Relaxed structures from a DFT study of these cases:
- (1-ethyl-1,4-cyclohexadiene)(ethylbenzene)ruthenium adsorbed on a full inhibitor layer of 3-hexyne (bound by hexyne → C6H9* + ½ H2; 2.8 per nm²) on bare TiN(100)
- the reaction Ru(PhEt)(Et-chd) → Ru(PhEt)* + Et-chd* (Ru(PhEt)(Et-chd) = (1-ethyl-1,4-cyclohexadiene)(ethylbenzene)ruthenium) at a full inhibitor layer of 3-hexyne (bound by hexyne → C6H9* + ½ H2; 2.8 per nm²) on bare TiN(100)
- (1-ethyl-1,4-cyclohexadiene)(ethylbenzene)ruthenium adsorbed on a full inhibitor layer of 3-hexyne (bound by hexyne → C6H9* + ½ H2; 2.8 per nm²), less one molecule per cell, on bare TiN(100)
- the reaction Ru(PhEt)(Et-chd) → Ru(PhEt)* + Et-chd* (Ru(PhEt)(Et-chd) = (1-ethyl-1,4-cyclohexadiene)(ethylbenzene)ruthenium) at a full inhibitor layer of 3-hexyne (bound by hexyne → C6H9* + ½ H2; 2.8 per nm²), less one molecule per cell, on bare TiN(100)

They can include metastable forms and reference structures, such as a clean host or a free molecule. Learned potentials proposed many of the starting structures, and made any amorphous part.

A slab (C40H58N80RuTi80), relaxed in r2SCAN+rVV10 with the first 80 atoms held:
259
Lattice="13.3585 0 0 0 13.3585 0 0 0 30" pbc="T T F"
N 0 0 6
N 6.679 0 6
Ti 4.676 0.668 6
Ti 11.355 0.668 6
N 2.672 1.336 6
N 9.351 1.336 6
Ti 0.668 2.004 6
Ti 7.347 2.004 6
N 5.343 2.672 6
N 12.023 2.672 6
Ti 3.34 3.34 6
Ti 10.019 3.34 6
N 1.336 4.008 6
N 8.015 4.008 6
Ti 6.011 4.676 6
Ti 12.691 4.676 6
N 4.008 5.343 6
N 10.687 5.343 6
Ti 2.004 6.011 6
Ti 8.683 6.011 6
N 0 6.679 6
N 6.679 6.679 6
Ti 4.676 7.347 6
Ti 11.355 7.347 6
N 2.672 8.015 6
N 9.351 8.015 6
Ti 0.668 8.683 6
Ti 7.347 8.683 6
N 5.343 9.351 6
N 12.023 9.351 6
Ti 3.34 10.019 6
Ti 10.019 10.019 6
N 1.336 10.687 6
N 8.015 10.687 6
Ti 6.011 11.355 6
Ti 12.691 11.355 6
N 4.008 12.023 6
N 10.687 12.023 6
Ti 2.004 12.691 6
Ti 8.683 12.691 6
Ti 0 0 8.112
Ti 6.679 0 8.112
N 4.676 0.668 8.112
N 11.355 0.668 8.112
Ti 2.672 1.336 8.112
Ti 9.351 1.336 8.112
N 0.668 2.004 8.112
N 7.347 2.004 8.112
Ti 5.343 2.672 8.112
Ti 12.023 2.672 8.112
N 3.34 3.34 8.112
N 10.019 3.34 8.112
Ti 1.336 4.008 8.112
Ti 8.015 4.008 8.112
N 6.011 4.676 8.112
N 12.691 4.676 8.112
Ti 4.008 5.343 8.112
Ti 10.687 5.343 8.112
N 2.004 6.011 8.112
N 8.683 6.011 8.112
Ti 0 6.679 8.112
Ti 6.679 6.679 8.112
N 4.676 7.347 8.112
N 11.355 7.347 8.112
Ti 2.672 8.015 8.112
Ti 9.351 8.015 8.112
N 0.668 8.683 8.112
N 7.347 8.683 8.112
Ti 5.343 9.351 8.112
Ti 12.023 9.351 8.112
N 3.34 10.019 8.112
N 10.019 10.019 8.112
Ti 1.336 10.687 8.112
Ti 8.015 10.687 8.112
N 6.011 11.355 8.112
N 12.691 11.355 8.112
Ti 4.008 12.023 8.112
Ti 10.687 12.023 8.112
N 2.004 12.691 8.112
N 8.683 12.691 8.112
N 6.68 0 10.244
N 13.35 0.004 10.24
Ti 4.7 0.656 10.219
Ti 11.335 0.693 10.244
N 2.674 1.338 10.236
Ti 0.646 2.009 10.221
Ti 7.37 1.986 10.223
N 5.351 2.674 10.238
Ti 10.046 3.338 10.242
Ti 3.347 3.355 10.218
N 1.333 4.011 10.239
N 8.017 4.009 10.244
Ti 5.989 4.705 10.221
Ti 12.663 4.67 10.215
N 4.004 5.348 10.243
Ti 2.031 6.007 10.233
Ti 8.688 6.015 10.247
N 0.007 6.678 10.239
Ti 4.692 7.343 10.241
Ti 11.348 7.327 10.227
N 2.675 8.016 10.247
N 9.342 8.014 10.25
Ti 0.665 8.693 10.216
Ti 7.316 8.679 10.242
N 12.013 9.349 10.241
N 5.343 9.354 10.248
Ti 3.368 10.01 10.231
Ti 9.996 10.02 10.237
N 1.344 10.686 10.237
Ti 6.037 11.355 10.236
Ti 12.69 11.358 10.222
N 4.014 12.021 10.24
N 10.68 12.028 10.248
Ti 2 12.687 10.217
Ti 8.663 12.696 10.238
N 9.353 1.336 10.256
N 12.026 2.67 10.252
N 10.68 5.341 10.254
N 6.685 6.678 10.259
N 8.016 10.681 10.257
Ti 2.671 1.335 12.217
Ti 5.344 2.67 12.224
Ti 1.337 4.014 12.227
Ti 8.02 4.022 12.228
Ti 0 6.692 12.228
Ti 2.675 8.016 12.241
Ti 9.351 8.003 12.247
Ti 12.024 9.354 12.228
Ti 1.335 10.686 12.228
Ti 4.007 12.028 12.23
Ti 10.686 12.026 12.238
Ti 0.005 13.355 12.231
N 4.66 0.674 12.349
N 0.691 1.995 12.334
N 7.34 2.036 12.302
N 6.021 4.649 12.307
N 12.718 4.701 12.281
N 4.662 7.37 12.338
N 7.354 8.659 12.327
N 6.004 11.385 12.315
N 8.691 12.672 12.338
Ti 6.676 0.012 12.383
N 11.363 0.661 12.385
Ti 9.328 1.332 12.376
Ti 12.044 2.667 12.382
N 3.333 3.323 12.36
N 10.001 3.331 12.352
Ti 3.992 5.325 12.389
Ti 10.709 5.31 12.393
N 1.992 6.018 12.377
N 8.686 6.003 12.38
Ti 6.636 6.663 12.384
N 11.359 7.354 12.364
N 0.666 8.687 12.382
Ti 5.337 9.37 12.41
N 3.325 10.028 12.378
N 10.028 10.013 12.363
Ti 8 10.678 12.36
N 12.689 11.354 12.391
N 2.003 12.692 12.387
C 6.642 0.247 14.645
C 12.467 2.886 14.648
C 4.041 5.288 14.641
C 5.487 9.572 14.633
C 10.996 5.051 14.745
C 7.795 0.733 14.828
C 9.089 1.167 14.804
C 11.71 3.876 14.794
C 5.164 5.841 14.823
C 6.417 6.376 14.81
C 6.662 10.028 14.825
C 7.96 10.404 14.848
H 4.392 1.805 14.931
H 7.615 4.564 14.928
H 12.712 6.379 14.892
H 8.811 8.412 14.866
H 10.011 9.719 14.934
H 1.04 2.171 15.044
H 9.251 2.237 14.957
H 6.477 7.451 14.993
H 8.167 11.457 15.042
H 2.317 11.614 14.997
H 13.185 11.857 14.956
H 10.072 12.602 15.014
H 4.754 12.659 14.963
H 11.153 0.641 15.127
H 2.59 3.834 15.133
H 9.962 4.946 15.067
H 11.161 7.191 15.09
H 8.5 6.073 15.209
H 0.665 8.651 15.16
H 13.171 0.977 15.269
C 11.703 6.272 15.312
H 4.09 8.155 15.333
C 9.022 9.41 15.276
C 10.164 0.271 15.389
C 0.025 2.036 15.441
H 2.061 5.482 15.356
C 7.556 5.562 15.384
C 2.922 4.815 15.5
H 3.556 9.8 15.501
C 5.438 13.341 15.486
C 4.437 9.158 15.613
C 4.699 1.274 15.839
C 1.779 11.828 15.915
C 0.369 11.986 15.89
H 11.805 9.354 16.131
C 0.487 8.596 16.233
H 3.801 1.068 16.428
H 5.347 1.943 16.407
H 11.833 6.21 16.398
H 9.062 9.291 16.365
H 5.733 12.82 16.405
H 10.094 0.215 16.483
H 7.452 5.403 16.464
H 2.361 7.634 16.685
C 12.596 8.986 16.776
C 0.006 2.341 16.935
C 3.279 4.718 16.98
H 11.952 12.531 17.013
H 0.19 3.405 17.102
H 4.104 4.018 17.124
C 1.363 7.733 17.114
C 4.914 9.153 17.061
C 2.453 11.866 17.144
C 13.016 12.351 17.072
H 5.703 8.41 17.199
H 3.519 11.681 17.191
H 0.976 6.711 17.285
H 5.33 10.127 17.332
H 12.39 2.098 17.366
H 3.595 5.691 17.362
Ru 0.719 10.411 17.352
H 0.772 1.766 17.461
H 2.429 4.376 17.574
H 4.097 8.926 17.748
C 12.27 8.504 18.173
H 12.097 7.417 18.264
C 1.391 8.614 18.345
C 1.716 12.124 18.336
C 0.331 12.463 18.301
H 11.378 9.009 18.554
H 11.021 0.09 18.846
C 0.145 9.013 18.897
H 2.286 8.671 18.958
H 11.183 11.745 19.278
H 2.231 12.124 19.29
C 11.482 12.758 19.554
C 12.998 12.894 19.564
H 13.269 0.582 19.752
C 0.029 9.423 20.337
H 0.062 12.325 20.397
H 12.566 10.136 20.456
H 11.072 12.979 20.54
H 0.946 9.935 20.648
H 12.22 7.697 20.959
H 0.602 7.5 21.168
C 13.139 8.215 21.244
H 13.042 8.516 22.289

A slab (C40H58N80RuTi80), relaxed in r2SCAN+rVV10 with the first 80 atoms held:
259
Lattice="13.3585 0 0 0 13.3585 0 0 0 30" pbc="T T F"
N 0 0 6
N 6.679 0 6
Ti 4.676 0.668 6
Ti 11.355 0.668 6
N 2.672 1.336 6
N 9.351 1.336 6
Ti 0.668 2.004 6
Ti 7.347 2.004 6
N 5.343 2.672 6
N 12.023 2.672 6
Ti 3.34 3.34 6
Ti 10.019 3.34 6
N 1.336 4.008 6
N 8.015 4.008 6
Ti 6.011 4.676 6
Ti 12.691 4.676 6
N 4.008 5.343 6
N 10.687 5.343 6
Ti 2.004 6.011 6
Ti 8.683 6.011 6
N 0 6.679 6
N 6.679 6.679 6
Ti 4.676 7.347 6
Ti 11.355 7.347 6
N 2.672 8.015 6
N 9.351 8.015 6
Ti 0.668 8.683 6
Ti 7.347 8.683 6
N 5.343 9.351 6
N 12.023 9.351 6
Ti 3.34 10.019 6
Ti 10.019 10.019 6
N 1.336 10.687 6
N 8.015 10.687 6
Ti 6.011 11.355 6
Ti 12.691 11.355 6
N 4.008 12.023 6
N 10.687 12.023 6
Ti 2.004 12.691 6
Ti 8.683 12.691 6
Ti 0 0 8.112
Ti 6.679 0 8.112
N 4.676 0.668 8.112
N 11.355 0.668 8.112
Ti 2.672 1.336 8.112
Ti 9.351 1.336 8.112
N 0.668 2.004 8.112
N 7.347 2.004 8.112
Ti 5.343 2.672 8.112
Ti 12.023 2.672 8.112
N 3.34 3.34 8.112
N 10.019 3.34 8.112
Ti 1.336 4.008 8.112
Ti 8.015 4.008 8.112
N 6.011 4.676 8.112
N 12.691 4.676 8.112
Ti 4.008 5.343 8.112
Ti 10.687 5.343 8.112
N 2.004 6.011 8.112
N 8.683 6.011 8.112
Ti 0 6.679 8.112
Ti 6.679 6.679 8.112
N 4.676 7.347 8.112
N 11.355 7.347 8.112
Ti 2.672 8.015 8.112
Ti 9.351 8.015 8.112
N 0.668 8.683 8.112
N 7.347 8.683 8.112
Ti 5.343 9.351 8.112
Ti 12.023 9.351 8.112
N 3.34 10.019 8.112
N 10.019 10.019 8.112
Ti 1.336 10.687 8.112
Ti 8.015 10.687 8.112
N 6.011 11.355 8.112
N 12.691 11.355 8.112
Ti 4.008 12.023 8.112
Ti 10.687 12.023 8.112
N 2.004 12.691 8.112
N 8.683 12.691 8.112
N 6.681 0 10.246
Ti 4.7 0.658 10.215
Ti 11.335 0.686 10.247
N 2.674 1.337 10.233
Ti 0.645 2.01 10.214
Ti 7.375 1.989 10.225
N 5.353 2.673 10.235
Ti 10.044 3.334 10.249
Ti 3.349 3.359 10.217
N 1.332 4.01 10.235
N 8.018 4.008 10.247
Ti 5.989 4.701 10.222
Ti 12.663 4.671 10.208
N 4.006 5.347 10.242
Ti 2.032 6.003 10.231
Ti 8.687 6.012 10.248
N 0.008 6.681 10.236
Ti 4.691 7.34 10.24
Ti 11.343 7.328 10.22
N 2.674 8.015 10.246
N 9.34 8.015 10.243
Ti 0.662 8.705 10.216
Ti 7.316 8.677 10.233
N 5.34 9.354 10.245
Ti 3.365 10.011 10.217
Ti 10.007 10.024 10.237
Ti 6.036 11.354 10.236
Ti 12.687 11.359 10.241
N 4.013 12.022 10.237
Ti 1.991 12.679 10.219
Ti 8.666 12.702 10.232
N 13.35 0.006 10.273
N 9.353 1.338 10.264
N 12.026 2.67 10.258
N 10.679 5.341 10.254
N 6.684 6.676 10.253
N 12.015 9.347 10.269
N 1.341 10.687 10.263
N 8.016 10.68 10.253
N 10.683 12.027 10.268
Ti 2.678 1.336 12.21
Ti 5.343 2.672 12.22
Ti 1.339 4.015 12.224
Ti 8.021 4.02 12.235
Ti 0.008 6.685 12.218
Ti 2.678 8.008 12.238
Ti 9.341 8.002 12.243
N 12.7 11.352 12.211
Ti 4.011 12.031 12.225
Ti 0.009 0.018 12.322
N 4.663 0.677 12.332
N 0.693 1.987 12.331
N 7.336 2.033 12.314
N 6.024 4.65 12.304
N 12.716 4.709 12.255
N 4.661 7.367 12.339
N 7.342 8.658 12.302
Ti 12.017 9.327 12.318
N 10.005 10.002 12.342
Ti 1.352 10.684 12.318
N 6.007 11.383 12.313
Ti 10.669 12.023 12.325
N 8.694 12.659 12.331
Ti 6.677 0.018 12.354
N 11.349 0.69 12.382
Ti 9.337 1.345 12.436
Ti 12.048 2.688 12.384
N 3.334 3.322 12.361
N 10.003 3.331 12.378
Ti 3.991 5.32 12.395
Ti 10.705 5.315 12.382
N 1.994 6.015 12.383
N 8.684 6.003 12.377
Ti 6.63 6.663 12.367
N 11.361 7.361 12.367
N 0.675 8.664 12.365
Ti 5.34 9.375 12.391
N 3.32 10.029 12.371
Ti 7.993 10.67 12.353
N 2.026 12.705 12.37
Ru 12.632 11.372 14.133
H 8.498 8.175 14.5
C 12.645 3.059 14.627
C 4.116 5.234 14.628
C 5.418 9.589 14.626
C 6.478 0.174 14.696
C 8.988 0.953 14.725
C 11.001 5.099 14.745
H 4.569 12.613 14.737
H 9.695 0.124 14.806
C 7.677 0.489 14.774
H 4.349 1.792 14.779
C 11.842 4.012 14.781
C 5.214 5.842 14.814
C 6.443 6.415 14.83
H 9.884 9.251 14.816
C 6.607 9.994 14.811
C 7.943 10.234 14.797
H 1.212 2.262 14.927
H 7.627 4.611 14.908
H 12.519 6.629 14.947
H 9.983 4.85 15.041
H 6.471 7.485 15.035
H 0.91 10.505 14.993
H 10.88 7.234 15.118
C 8.845 9.044 15.075
H 8.285 11.217 15.119
H 10.465 11.211 15.063
H 8.545 6.101 15.157
H 4.012 8.142 15.205
H 11.621 0.054 15.32
H 2.957 3.616 15.318
C 11.529 6.388 15.348
H 13.3 1.214 15.441
C 0.239 2.267 15.436
H 2.138 5.15 15.383
C 7.6 5.607 15.367
H 3.459 9.78 15.415
C 5.201 13.247 15.372
C 4.336 9.136 15.542
H 2.768 12.094 15.526
H 10.305 2.419 15.62
H 8.608 2.901 15.604
C 3.108 4.673 15.569
C 4.468 1.194 15.688
C 9.286 2.056 15.736
H 13.191 8.625 15.729
C 11.067 11.416 15.949
H 1.302 12.911 15.938
H 2.018 7.437 16.009
C 1.182 10.78 16.045
H 3.473 1.009 16.099
H 8.808 8.719 16.122
C 11.695 12.662 16.103
C 1.929 12.058 16.235
H 5.365 12.668 16.288
H 5.038 1.791 16.401
H 7.532 5.449 16.45
H 11.634 6.325 16.438
H 0.702 6.433 16.629
C 0.303 8.565 16.716
H 9.166 1.702 16.767
H 0.715 3.848 16.821
C 1.247 7.366 16.78
C 0.397 2.805 16.854
H 10.561 9.569 16.94
C 3.514 4.81 17.034
C 4.745 9.071 17.009
C 0.989 9.864 16.999
C 11.028 10.538 17.044
H 5.606 8.41 17.134
H 4.442 4.264 17.215
H 3.696 5.857 17.28
C 12.246 13.014 17.345
H 1.142 2.238 17.418
H 12.806 2.769 17.392
H 12.851 8.42 17.441
H 5.018 10.061 17.379
H 12.707 0.625 17.46
H 3.931 8.688 17.627
C 2.423 12.239 17.632
H 2.75 4.422 17.71
H 1.747 7.295 17.747
H 2.979 13.146 17.852
C 11.539 10.92 18.264
C 1.483 10.07 18.401
C 12.146 12.175 18.442
C 2.223 11.349 18.601
H 2.123 9.228 18.699
H 0.629 10.007 19.092
H 11.455 10.249 19.114
H 0.719 0.727 19.328
H 2.619 11.542 19.594
H 12.467 1.371 19.668
C 12.614 12.567 19.819
C 13.192 0.607 19.955
H 0.001 11.836 20.154
H 11.768 12.45 20.506
H 0.128 0.797 20.988

A slab (C40H58N80RuTi80), relaxed in r2SCAN+rVV10 with the first 80 atoms held:
259
Lattice="13.3585 0 0 0 13.3585 0 0 0 30" pbc="T T F"
N 0 0 6
N 6.679 0 6
Ti 4.676 0.668 6
Ti 11.355 0.668 6
N 2.672 1.336 6
N 9.351 1.336 6
Ti 0.668 2.004 6
Ti 7.347 2.004 6
N 5.343 2.672 6
N 12.023 2.672 6
Ti 3.34 3.34 6
Ti 10.019 3.34 6
N 1.336 4.008 6
N 8.015 4.008 6
Ti 6.011 4.676 6
Ti 12.691 4.676 6
N 4.008 5.343 6
N 10.687 5.343 6
Ti 2.004 6.011 6
Ti 8.683 6.011 6
N 0 6.679 6
N 6.679 6.679 6
Ti 4.676 7.347 6
Ti 11.355 7.347 6
N 2.672 8.015 6
N 9.351 8.015 6
Ti 0.668 8.683 6
Ti 7.347 8.683 6
N 5.343 9.351 6
N 12.023 9.351 6
Ti 3.34 10.019 6
Ti 10.019 10.019 6
N 1.336 10.687 6
N 8.015 10.687 6
Ti 6.011 11.355 6
Ti 12.691 11.355 6
N 4.008 12.023 6
N 10.687 12.023 6
Ti 2.004 12.691 6
Ti 8.683 12.691 6
Ti 0 0 8.112
Ti 6.679 0 8.112
N 4.676 0.668 8.112
N 11.355 0.668 8.112
Ti 2.672 1.336 8.112
Ti 9.351 1.336 8.112
N 0.668 2.004 8.112
N 7.347 2.004 8.112
Ti 5.343 2.672 8.112
Ti 12.023 2.672 8.112
N 3.34 3.34 8.112
N 10.019 3.34 8.112
Ti 1.336 4.008 8.112
Ti 8.015 4.008 8.112
N 6.011 4.676 8.112
N 12.691 4.676 8.112
Ti 4.008 5.343 8.112
Ti 10.687 5.343 8.112
N 2.004 6.011 8.112
N 8.683 6.011 8.112
Ti 0 6.679 8.112
Ti 6.679 6.679 8.112
N 4.676 7.347 8.112
N 11.355 7.347 8.112
Ti 2.672 8.015 8.112
Ti 9.351 8.015 8.112
N 0.668 8.683 8.112
N 7.347 8.683 8.112
Ti 5.343 9.351 8.112
Ti 12.023 9.351 8.112
N 3.34 10.019 8.112
N 10.019 10.019 8.112
Ti 1.336 10.687 8.112
Ti 8.015 10.687 8.112
N 6.011 11.355 8.112
N 12.691 11.355 8.112
Ti 4.008 12.023 8.112
Ti 10.687 12.023 8.112
N 2.004 12.691 8.112
N 8.683 12.691 8.112
Ti 4.702 0.658 10.216
Ti 11.336 0.689 10.249
N 2.673 1.338 10.236
Ti 0.643 2.013 10.214
Ti 7.37 1.988 10.229
N 5.351 2.674 10.239
N 12.022 2.669 10.248
Ti 3.348 3.357 10.217
N 1.332 4.008 10.235
N 8.017 4.006 10.249
Ti 5.991 4.7 10.225
Ti 12.663 4.664 10.211
N 4.006 5.346 10.24
Ti 2.031 6.001 10.227
Ti 8.681 6.011 10.249
N 0.007 6.679 10.231
Ti 4.697 7.34 10.234
Ti 11.344 7.329 10.216
N 2.676 8.014 10.239
N 9.339 8.015 10.244
Ti 0.663 8.702 10.207
Ti 7.313 8.675 10.236
N 5.345 9.353 10.248
Ti 3.376 10.009 10.216
Ti 10.004 10.024 10.233
Ti 6.037 11.354 10.239
N 4.014 12.023 10.237
Ti 1.995 12.685 10.213
Ti 8.666 12.702 10.234
N 6.681 13.357 10.244
N 13.349 0.003 10.275
N 9.352 1.338 10.268
Ti 10.041 3.333 10.251
N 10.678 5.341 10.254
N 6.684 6.674 10.254
N 12.015 9.352 10.262
N 1.343 10.688 10.253
N 8.017 10.679 10.251
Ti 12.684 11.363 10.27
N 10.683 12.028 10.283
Ti 2.678 1.339 12.213
Ti 5.339 2.671 12.226
Ti 1.335 4.013 12.224
Ti 8.021 4.018 12.24
Ti 0.008 6.688 12.21
Ti 2.679 8.004 12.223
Ti 9.34 8 12.242
N 12.694 11.356 12.249
Ti 4.016 12.032 12.224
Ti 0.008 0.028 12.322
N 4.659 0.678 12.347
N 7.334 2.031 12.325
N 6.016 4.646 12.313
N 12.718 4.707 12.266
N 4.663 7.367 12.327
N 0.68 8.663 12.338
N 7.347 8.652 12.312
Ti 12.006 9.323 12.3
N 10.01 10.002 12.331
Ti 1.383 10.672 12.283
Ti 7.997 10.666 12.341
N 6.007 11.376 12.317
Ti 10.667 12.026 12.337
N 8.694 12.66 12.335
Ti 6.673 0.017 12.367
N 11.347 0.683 12.38
Ti 9.33 1.337 12.426
N 0.686 1.996 12.353
Ti 12.031 2.689 12.39
N 3.333 3.326 12.368
N 9.998 3.338 12.375
Ti 3.987 5.323 12.377
Ti 10.709 5.331 12.356
N 1.99 6.018 12.365
N 8.681 6.003 12.384
Ti 6.633 6.659 12.381
N 11.36 7.361 12.362
Ti 5.337 9.368 12.413
N 3.328 10.025 12.381
N 2.027 12.705 12.35
Ru 12.848 11.268 14.194
C 12.326 3.038 14.586
C 3.951 5.375 14.648
C 6.526 0.105 14.652
H 8.713 8.209 14.661
C 5.52 9.546 14.664
C 7.728 0.432 14.796
C 9.001 0.962 14.803
C 11.709 4.126 14.794
H 7.625 4.602 14.842
C 11.051 5.305 14.837
C 5.093 5.886 14.809
C 6.368 6.374 14.777
H 10.023 9.426 14.766
C 6.716 9.964 14.817
C 8.032 10.253 14.802
H 9.803 0.215 14.859
H 12.807 6.538 14.946
H 6.457 7.451 14.927
H 1.928 9.576 14.859
H 4.951 12.082 14.902
H 11.291 7.451 14.989
H 8.337 11.284 14.98
H 9.991 5.245 15.07
H 1.884 5.511 15.052
C 9.027 9.158 15.122
H 0.565 1.81 15.181
H 2.232 12.042 15.241
H 4.543 0.389 15.287
H 2.569 3.931 15.325
C 11.777 6.535 15.325
C 1.129 10.171 15.282
H 12.353 1.106 15.372
C 7.465 5.537 15.395
H 8.401 6.091 15.388
H 3.9 8.363 15.374
H 13.12 8.514 15.435
C 5.333 12.99 15.388
C 12.903 2.042 15.518
H 10.078 2.699 15.541
C 2.767 5.004 15.464
C 1.302 11.554 15.512
C 13.259 9.568 15.615
H 8.321 2.816 15.673
C 4.511 9.207 15.721
C 9.172 2.139 15.755
H 3.819 10.054 15.816
C 0.269 12.299 16.115
H 9.089 8.95 16.198
C 12.216 10.334 16.19
H 0.439 13.34 16.339
H 7.251 5.25 16.431
H 11.848 6.562 16.42
H 11.285 9.849 16.445
C 12.395 11.708 16.474
H 9.562 11.502 16.613
H 11.178 0.09 16.669
H 9.213 1.807 16.801
C 5.606 12.696 16.861
C 12.903 2.467 16.983
C 2.905 5.326 16.95
H 5.775 8.018 17.014
H 6.39 11.943 16.951
H 0.107 3.396 17.104
H 3.087 6.393 17.093
C 5.11 8.88 17.087
C 11.374 12.527 17.223
H 11.884 2.648 17.33
H 5.943 0.241 17.374
H 3.747 4.784 17.386
H 4.709 12.326 17.363
H 1.999 5.056 17.498
H 5.689 9.724 17.466
C 10.057 11.834 17.525
H 13.352 1.711 17.633
H 2 8.589 17.802
H 4.333 8.644 17.819
H 9.379 12.522 18.033
H 3.095 10.642 18.082
H 2.37 13.081 18.075
H 10.193 10.964 18.173
H 11.847 12.844 18.16
H 0.322 8.426 18.29
C 1.314 8.737 18.642
C 2.258 11.029 18.659
C 1.277 10.195 19.001
C 2.294 12.484 18.998
H 12.529 10.452 19.189
H 1.731 6.791 19.52
H 3.219 12.723 19.543
C 1.737 7.843 19.81
C 0.078 10.662 19.777
C 1.109 12.928 19.791
H 1.076 0.613 20.093
H 2.745 8.1 20.141
C 0.122 12.11 20.143
H 1.067 7.956 20.665
H 13.314 10.053 20.684
H 12.649 12.495 20.728
